Relaxed structures from a DFT study of the gas-phase protolysis ScBr3 + HCl → ScBr2Cl + HBr

They can include metastable forms and fragments. Learned potentials proposed many of the starting structures.

The reactants' complex (3 Br, 1 Cl, 1 H and 1 Sc atoms, singlet), relaxed in ωB97X-D3(BJ):
6
pbc="F F F"
Sc -0.458 -0.492 0.267
Br 1.66 -1.544 -0.367
Br -2.357 -0.822 -1.19
Br -0.905 -0.155 2.619
Cl 0.495 1.836 -0.508
H 1.566 1.178 -0.821
